Relaxed structures: I4/mmm In(110) on I4/mcm Zr2Ni(211)

8 cells of In(110) on 2 of Zr2Ni(211), with [1-10] along [11-3]; the film is strained by +0.6% and −2.9% in the plane and +2.8% along its normal. The learned potential PET-MAD placed the film on the substrate, for up to three pairs of terminations. DFT then relaxed up to 6 Å on each side of the interface, with the rest of the substrate held and the rest of the film rigid, and the same atoms of each slab alone.

The interface (In40Ni20Zr40), relaxed in r2SCAN+rVV10:
100
Lattice="3.9083 8.1971 0 -10.5181 0 0 0 0 35.84" pbc="T T F"
Zr -2.04 7.164 6.734
Zr 3.219 7.164 6.734
Zr -8.798 1.089 7.051
Zr -3.538 1.089 7.051
Zr -7.115 3.687 7.081
Zr -1.856 3.687 7.081
Zr -4.748 5.96 7.513
Zr 0.511 5.96 7.513
Ni -6.134 1.367 7.581
Ni -0.875 1.367 7.581
Ni -3.438 7.777 8.865
Ni 1.821 7.777 8.865
Zr -4.615 3.397 9.049
Zr 0.644 3.397 9.049
Zr -7.265 5.419 9.424
Zr -2.006 5.419 9.424
Zr -9.944 0.04 9.549
Zr -4.685 0.04 9.549
Zr -7.314 2.175 9.898
Zr -2.055 2.175 9.898
Ni -4.662 5.922 10.174
Ni 0.597 5.922 10.174
Ni -5.957 4.043 11.42
Ni -0.698 4.043 11.42
Zr -3.331 7.836 11.603
Zr 1.928 7.836 11.603
Zr -4.632 1.741 12.028
Zr 0.627 1.741 12.028
Zr -3.329 4.5 12.067
Zr 1.93 4.5 12.067
Zr -5.987 6.6 12.462
Zr -0.728 6.6 12.462
Ni -7.261 2.178 12.679
Ni -2.002 2.178 12.679
Ni -8.575 0.297 13.955
Ni -3.316 0.301 13.957
Zr -5.927 4.082 14.166
Zr -0.674 4.083 14.171
Zr 1.939 6.179 14.54
Zr -5.95 0.734 14.607
Zr -0.694 0.746 14.61
Zr -3.318 6.172 14.552
Zr -8.601 2.837 14.99
Zr -3.346 2.841 14.985
Ni -5.942 6.619 15.247
Ni -0.694 6.618 15.254
Ni -7.225 4.746 16.434
Ni -1.968 4.732 16.454
Zr -8.57 0.342 16.728
Zr -3.311 0.354 16.731
Zr -5.938 2.378 17.066
Zr -0.666 2.371 17.089
Zr -4.608 5.117 17.082
Zr 0.656 5.127 17.072
Zr -2.023 7.282 17.516
Zr 3.247 7.319 17.484
Ni -8.581 2.876 17.748
Ni -3.318 2.866 17.761
In -7.237 4.75 19.034
Ni -4.678 1 19.122
In -1.94 4.708 19.071
Ni -9.898 1.003 19.185
In 0.69 6.948 19.398
In -7.266 1.379 19.493
In -4.775 6.895 19.451
In -2.014 1.401 19.563
In -4.668 3.531 19.928
In 0.598 3.502 19.942
In -1.905 7.25 20.837
In 3.228 7.436 21.205
In -9.037 1.294 21.922
In -7.195 4.418 22
In 0.215 5.532 21.995
In -2.127 2.919 22.093
In -4.068 5.606 22.083
In -5.295 1.647 22.189
In -3.269 0.653 24.445
In -0.151 1.678 24.445
In -7.551 2.702 24.445
In -4.433 3.727 24.445
In -1.315 4.752 24.445
In 1.803 5.776 24.445
In -5.597 6.801 24.445
In -2.479 7.826 24.445
In -8.527 0.646 26.807
In -5.41 1.671 26.807
In -2.291 2.695 26.807
In 0.827 3.72 26.807
In -6.573 4.745 26.807
In -3.455 5.769 26.807
In -0.337 6.794 26.807
In 2.781 7.818 26.807
In -3.269 0.651 29.191
In -0.151 1.676 29.191
In -7.551 2.701 29.191
In -4.433 3.725 29.191
In -1.315 4.75 29.191
In 1.803 5.775 29.191
In -5.597 6.799 29.191
In -2.479 7.824 29.191

The strained slab of I4/mmm In(110) alone (In40), relaxed in r2SCAN+rVV10:
40
Lattice="3.9083 8.1971 0 -10.5181 0 0 0 0 23.04" pbc="T T F"
In -3.391 0.703 6.653
In -0.273 1.728 6.653
In -7.673 2.752 6.653
In -4.555 3.777 6.653
In -1.437 4.801 6.653
In 1.681 5.826 6.653
In -5.719 6.851 6.653
In -2.601 7.875 6.653
In -8.649 0.702 9.045
In -5.531 1.726 9.045
In -2.413 2.751 9.045
In 0.705 3.776 9.045
In -6.695 4.8 9.045
In -3.577 5.825 9.045
In -0.459 6.849 9.045
In 2.659 7.874 9.045
In -3.39 0.703 11.52
In -0.272 1.727 11.52
In -7.672 2.752 11.52
In -4.554 3.776 11.52
In -1.436 4.801 11.52
In 1.682 5.826 11.52
In -5.718 6.85 11.52
In -2.6 7.875 11.52
In -8.648 0.695 13.882
In -5.53 1.72 13.882
In -2.412 2.744 13.882
In 0.706 3.769 13.882
In -6.694 4.794 13.882
In -3.576 5.819 13.882
In -0.458 6.843 13.882
In 2.66 7.868 13.882
In -3.39 0.701 16.266
In -0.272 1.725 16.266
In -7.672 2.75 16.266
In -4.554 3.775 16.266
In -1.436 4.799 16.266
In 1.682 5.824 16.266
In -5.718 6.849 16.266
In -2.6 7.873 16.266

The interface (In40Ni20Zr40), relaxed in r2SCAN+rVV10:
100
Lattice="3.9083 8.1971 0 -10.5181 0 0 0 0 35.84" pbc="T T F"
Ni -3.359 7.766 6.686
Ni 1.9 7.766 6.686
Zr -4.622 3.438 6.869
Zr 0.637 3.438 6.869
Zr -9.903 0.078 7.19
Zr -4.644 0.078 7.19
Zr -7.339 5.47 7.197
Zr -2.08 5.47 7.197
Zr -7.321 2.168 7.596
Zr -2.062 2.168 7.596
Ni -4.754 5.888 7.691
Ni 0.505 5.888 7.691
Ni -5.99 4.052 9.018
Ni -0.731 4.052 9.018
Zr -3.33 7.822 9.225
Zr 1.929 7.822 9.225
Zr -4.62 1.715 9.609
Zr 0.639 1.715 9.609
Zr -3.36 4.481 9.687
Zr 1.899 4.481 9.687
Zr -5.992 6.596 10.068
Zr -0.733 6.596 10.068
Ni -7.258 2.169 10.315
Ni -1.999 2.169 10.315
Ni -8.564 0.291 11.575
Ni -3.305 0.291 11.575
Zr -5.93 4.066 11.792
Zr -0.671 4.066 11.792
Zr -5.934 0.727 12.226
Zr -0.675 0.727 12.226
Zr -3.329 6.166 12.187
Zr 1.93 6.166 12.187
Zr -8.592 2.828 12.621
Zr -3.333 2.828 12.621
Ni -5.966 6.611 12.835
Ni -0.682 6.596 12.83
Ni -7.281 4.739 14.127
Ni -1.982 4.713 14.111
Zr -8.538 0.304 14.336
Zr -3.245 0.296 14.331
Zr -5.946 2.396 14.65
Zr -4.65 5.159 14.727
Zr -0.621 2.395 14.768
Zr 0.655 5.171 14.807
Zr -2.024 7.252 15.101
Zr 3.246 7.28 15.201
Ni -3.232 2.796 15.358
Ni -8.55 2.854 15.441
Ni -4.516 0.949 16.552
Ni -9.797 0.967 16.686
Zr -1.961 4.744 16.815
Zr -7.22 4.779 16.87
Zr -7.171 1.326 17.218
Zr -4.609 6.795 17.176
Zr 0.667 6.828 17.238
Zr -1.879 1.413 17.377
Zr -4.658 3.406 17.401
Zr 0.67 3.524 17.701
Ni -1.928 7.332 17.793
Ni 3.328 7.344 18.028
In -4.496 0.911 19.216
In -9.672 0.974 19.319
In -0.889 5.724 19.613
In -7.015 2.912 19.686
In -2.597 3.41 19.663
In -5.401 5.486 19.68
In 2.089 5.582 19.68
In -3.291 7.658 19.978
In -1.818 0.187 20.361
In 0.618 3.344 21.395
In -5.625 1.433 22.069
In -3.366 5.412 22.088
In -6.786 4.623 22.236
In 0.112 6.677 22.179
In -8.821 0.462 22.301
In -2.257 2.317 22.375
In -3.31 0.386 24.482
In -0.192 1.411 24.482
In -7.592 2.436 24.482
In -4.474 3.46 24.482
In -1.356 4.485 24.482
In 1.762 5.51 24.482
In -5.638 6.534 24.482
In -2.52 7.559 24.482
In -8.569 0.379 26.844
In -5.451 1.404 26.844
In -2.333 2.428 26.844
In 0.785 3.453 26.844
In -6.615 4.478 26.844
In -3.496 5.502 26.844
In -0.379 6.527 26.844
In 2.74 7.552 26.844
In -3.31 0.385 29.228
In -0.192 1.409 29.228
In -7.592 2.434 29.228
In -4.474 3.459 29.228
In -1.356 4.483 29.228
In 1.762 5.508 29.228
In -5.638 6.532 29.228
In -2.52 7.557 29.228

The interface (In40Ni20Zr40), relaxed in r2SCAN+rVV10:
100
Lattice="3.9083 8.1971 0 -10.5181 0 0 0 0 38.4" pbc="T T F"
Ni -6.174 1.471 7.48
Ni -0.915 1.471 7.48
Ni -3.372 7.75 8.514
Ni 1.887 7.75 8.514
Zr -4.686 3.38 8.706
Zr 0.573 3.38 8.706
Zr -9.904 0.15 9.029
Zr -4.645 0.15 9.029
Zr -7.317 5.499 9.074
Zr -2.058 5.499 9.074
Ni -4.721 5.9 9.539
Ni 0.538 5.9 9.539
Zr -7.321 2.138 9.556
Zr -2.062 2.138 9.556
Ni -5.995 4.052 10.867
Ni -0.736 4.052 10.867
Zr -3.32 7.776 11.137
Zr 1.939 7.776 11.137
Zr -4.632 1.705 11.54
Zr 0.627 1.705 11.54
Zr -3.368 4.488 11.573
Zr 1.891 4.488 11.573
Zr -5.993 6.577 11.944
Zr -0.734 6.577 11.944
Ni -7.269 2.171 12.232
Ni -2.01 2.171 12.232
Ni -8.564 0.291 13.469
Ni -3.305 0.291 13.469
Zr -5.93 4.066 13.686
Zr -0.671 4.066 13.686
Zr -5.934 0.727 14.12
Zr -0.675 0.727 14.12
Zr -3.329 6.166 14.081
Zr 1.93 6.166 14.081
Zr -8.596 2.838 14.511
Zr -3.351 2.853 14.535
Ni -5.939 6.599 14.706
Ni -0.731 6.616 14.723
Ni -7.239 4.718 15.943
Ni -2.03 4.736 16.032
Zr -8.536 0.321 16.238
Zr -3.273 0.289 16.23
Zr -5.9 2.369 16.616
Zr -0.651 2.409 16.586
Zr 0.577 5.164 16.617
Zr -4.621 5.19 16.737
Zr 3.236 7.277 16.959
Zr -2.108 7.293 17.084
Ni -8.525 2.885 17.232
Ni -3.243 2.803 17.304
Ni -9.73 1.092 18.48
Ni -4.539 0.95 18.587
Zr -7.235 4.745 18.551
Zr -1.946 4.686 18.748
Zr 0.558 6.777 19.002
Zr -1.763 1.241 19.098
Zr -4.949 6.908 19.225
Zr -7.295 1.641 19.279
Zr -4.551 3.317 19.457
Zr 0.687 3.601 19.55
In -2.125 7.325 20.156
In 2.884 6.854 20.866
In -9.79 1 21.236
In -3.765 0.736 21.339
In -1.833 3.09 21.438
In -6.96 3.899 21.425
In -4.03 5.281 21.734
In -0.109 5.658 21.842
In -6.964 0.924 22.328
In 1.125 3.24 23.417
In -1.232 0.867 23.702
In -7.402 5.858 23.804
In -5.473 3.009 23.942
In -4.152 7.046 24.028
In -0.513 7.783 23.999
In -2.343 4.12 24.088
In -6.665 0.885 26.273
In -3.546 1.91 26.273
In -0.428 2.935 26.273
In -7.828 3.959 26.273
In -4.71 4.984 26.273
In -1.592 6.009 26.273
In 1.526 7.033 26.273
In -5.874 8.058 26.273
In -1.405 0.878 28.635
In -8.805 1.903 28.635
In -5.687 2.927 28.635
In -2.569 3.952 28.635
In 0.549 4.977 28.635
In -6.851 6.001 28.635
In -3.733 7.026 28.635
In -0.615 8.05 28.635
In -6.665 0.883 31.019
In -3.547 1.908 31.019
In -0.428 2.933 31.019
In -7.829 3.957 31.019
In -4.711 4.982 31.019
In -1.592 6.007 31.019
In 1.526 7.031 31.019
In -5.874 8.056 31.019
